Relaxed structures from a DFT study of the aqueous equilibrium [WO2(OH)2(H2O)2] + C6H5NO2 ⇌ [WO2(C6H4NO2)(OH)(H2O)] + 2 H2O; ligand, in any protonation state: picolinate

They can include metastable forms and fragments. Learned potentials proposed many of the starting structures.

A dissolved species (6 C, 7 H, 1 N, 6 O and 1 W atoms, singlet), relaxed in B3LYP-D4 in a continuum of water:
21
pbc="F F F"
W -1.733 0.506 1.313
N -0.13 0.23 -0.349
C 0.632 1.2 -0.871
C 1.541 0.936 -1.898
C 1.656 -0.365 -2.386
C 0.859 -1.373 -1.834
C -0.021 -1.028 -0.815
C -0.931 -2.01 -0.138
O -1.672 -1.47 0.797
O -0.97 -3.195 -0.433
H 0.508 2.199 -0.453
H 2.146 1.75 -2.3
H 2.36 -0.597 -3.187
H 0.912 -2.405 -2.179
O 0.235 -0.196 2.411
O -0.943 2.234 1.529
O -3.003 0.979 0.239
O -2.491 0.177 2.844
H 1.087 0.199 2.158
H 0.185 -0.126 3.378
H -0.225 2.355 2.171

A dissolved species (6 C, 5 H, 1 N, 5 O and 1 W atoms, singlet), relaxed in B3LYP-D4 in a continuum of water:
18
pbc="F F F"
W 2.016 -1.382 0.115
N 0.241 0.056 0.066
C 0.304 1.386 0.239
C -0.844 2.18 0.214
C -2.085 1.581 0.006
C -2.147 0.195 -0.17
C -0.964 -0.526 -0.131
C -0.899 -2.013 -0.287
O 0.326 -2.468 -0.193
O -1.876 -2.718 -0.476
H 1.289 1.818 0.405
H -0.749 3.256 0.36
H -2.997 2.182 -0.017
H -3.091 -0.327 -0.332
O 2.841 -2.095 -1.227
O 2.979 0.247 0.318
O 2.5 -2.182 1.566
H 3.155 0.81 -0.455

A dissolved species (6 C, 7 H, 1 N, 6 O and 1 W atoms, singlet), relaxed in B3LYP-D4 in a continuum of water:
21
pbc="F F F"
W -1.881 -0.886 0.791
N 0.014 -0.222 -0.376
C 1.04 -1.012 -0.714
C 2.113 -0.528 -1.465
C 2.114 0.808 -1.866
C 1.039 1.628 -1.507
C 0.009 1.069 -0.761
C -1.202 1.833 -0.316
O -2.05 1.108 0.37
O -1.375 3.015 -0.571
H 0.996 -2.047 -0.372
H 2.933 -1.199 -1.725
H 2.942 1.211 -2.453
H 0.992 2.678 -1.796
O -0.431 0.062 2.4
O -0.876 -2.463 1.181
O -2.713 -1.486 -0.601
O -3.067 -0.802 2.063
H 0.503 -0.205 2.403
H -0.743 -0.056 3.312
H -0.358 -2.508 2.002

A dissolved species (6 C, 7 H, 1 N, 6 O and 1 W atoms, singlet), relaxed in B3LYP-D4 in a continuum of water:
21
pbc="F F F"
W -1.684 0.505 1.367
N -0.077 0.215 -0.305
C 0.701 1.169 -0.832
C 1.603 0.89 -1.861
C 1.697 -0.413 -2.347
C 0.885 -1.406 -1.791
C 0.012 -1.045 -0.772
C -0.909 -2.017 -0.096
O -1.645 -1.47 0.839
O -0.962 -3.201 -0.392
H 0.603 2.174 -0.421
H 2.22 1.694 -2.265
H 2.395 -0.658 -3.15
H 0.92 -2.44 -2.134
O 0.273 -0.23 2.454
O -0.817 2.181 1.681
O -2.927 1.001 0.276
O -2.479 0.184 2.882
H 1.039 0.367 2.403
H 0.143 -0.412 3.4
H -0.989 2.911 1.065

A dissolved species with 12 outer waters (6 C, 31 H, 1 N, 18 O and 1 W atoms, singlet), relaxed in B3LYP-D4 in a continuum of water:
57
pbc="F F F"
W -1.28 -0.782 0.206
N 0.37 -0.304 -1.363
C 1.493 -1.003 -1.556
C 2.405 -0.651 -2.553
C 2.137 0.454 -3.361
C 0.963 1.183 -3.148
C 0.108 0.766 -2.136
C -1.166 1.472 -1.786
O -1.826 0.908 -0.811
O -1.536 2.494 -2.352
H 1.662 -1.854 -0.898
H 3.311 -1.243 -2.684
H 2.834 0.75 -4.147
H 0.709 2.058 -3.747
O 0.011 0.85 1.253
O 0.017 -1.932 0.991
O -2.015 -1.933 -0.854
O -2.436 -0.517 1.49
H 0.72 1.332 0.751
H 0.472 0.453 2.036
H 0.538 -1.619 1.783
O 1.955 2.246 -0.01
H 2.526 1.702 -0.577
H 2.553 2.635 0.648
O 1.17 -0.745 3.082
H 2.117 -0.776 3.282
H 0.681 -0.947 3.931
O 0.441 -4.338 -0.251
H 1.285 -4.705 0.051
H 0.338 -3.49 0.241
O 0.403 -3.932 -2.934
H 0.448 -4.045 -1.948
H 1.319 -3.999 -3.242
O 0.629 4.309 -1.381
H -0.081 3.88 -1.89
H 1.121 3.562 -0.973
O -0.357 -1.293 5.197
H -1.193 -0.839 4.898
H -0.108 -0.853 6.023
O -1.76 2.976 1.903
H -1.157 2.244 1.659
H -1.335 3.795 1.554
O -0.647 5.274 0.852
H -0.166 4.976 0.039
H 0.034 5.674 1.414
O -1.331 -5.796 -4.045
H -1.024 -6.675 -3.778
H -0.684 -5.172 -3.64
O -2.174 2.651 4.546
H -1.346 2.832 5.016
H -1.978 2.852 3.591
O -2.571 -0.073 4.252
H -2.44 0.897 4.383
H -2.545 -0.203 3.279
O -0.912 -1.853 -4.232
H -0.416 -2.528 -3.716
H -0.287 -1.122 -4.34

A dissolved species with 12 outer waters (6 C, 31 H, 1 N, 18 O and 1 W atoms, singlet), relaxed in B3LYP-D4 in a continuum of water:
57
pbc="F F F"
W -0.997 -0.311 0.16
N 0.828 0.323 -1.117
C 1.931 -0.409 -1.309
C 2.982 0.057 -2.102
C 2.881 1.317 -2.689
C 1.728 2.079 -2.476
C 0.72 1.536 -1.689
C -0.576 2.229 -1.396
O -1.381 1.537 -0.637
O -0.858 3.342 -1.825
H 1.967 -1.381 -0.818
H 3.866 -0.567 -2.244
H 3.692 1.709 -3.307
H 1.607 3.069 -2.911
O 0.234 1.064 1.494
O 0.128 -1.618 0.887
O -1.623 -1.256 -1.171
O -2.334 -0.182 1.289
H 0.989 0.584 1.905
H -0.267 1.439 2.285
H 0.762 -1.435 1.65
O 4.131 -1.908 3.387
H 4.277 -2.764 2.953
H 4.863 -1.351 3.078
O -1.405 0.828 -4.474
H -0.69 1.351 -4.898
H -0.994 -0.028 -4.23
O 1.678 -0.829 2.82
H 2.56 -1.222 3.03
H 1.137 -0.815 3.646
O -0.216 -0.597 4.772
H -0.96 -1.143 4.393
H -0.158 -0.832 5.71
O -1.584 -4.221 2.245
H -1.896 -4.08 1.318
H -0.619 -4.275 2.175
O -2.243 -1.877 3.551
H -2.352 -1.263 2.796
H -1.99 -2.732 3.124
O -0.915 1.894 3.714
H -0.712 1.075 4.221
H -1.888 1.868 3.559
O -2.578 -3.796 -0.294
H -2.3 -4.465 -0.937
H -2.256 -2.946 -0.66
O 0.536 2.469 -5.692
H 0.374 3.291 -5.168
H 1.419 2.174 -5.423
O -0.133 4.668 -4.175
H 0.597 5.279 -3.993
H -0.33 4.245 -3.311
O -3.556 1.681 2.907
H -3.244 0.977 2.293
H -4.164 1.234 3.514
O -0.423 -1.696 -3.652
H -0.787 -1.617 -2.743
H 0.539 -1.704 -3.534
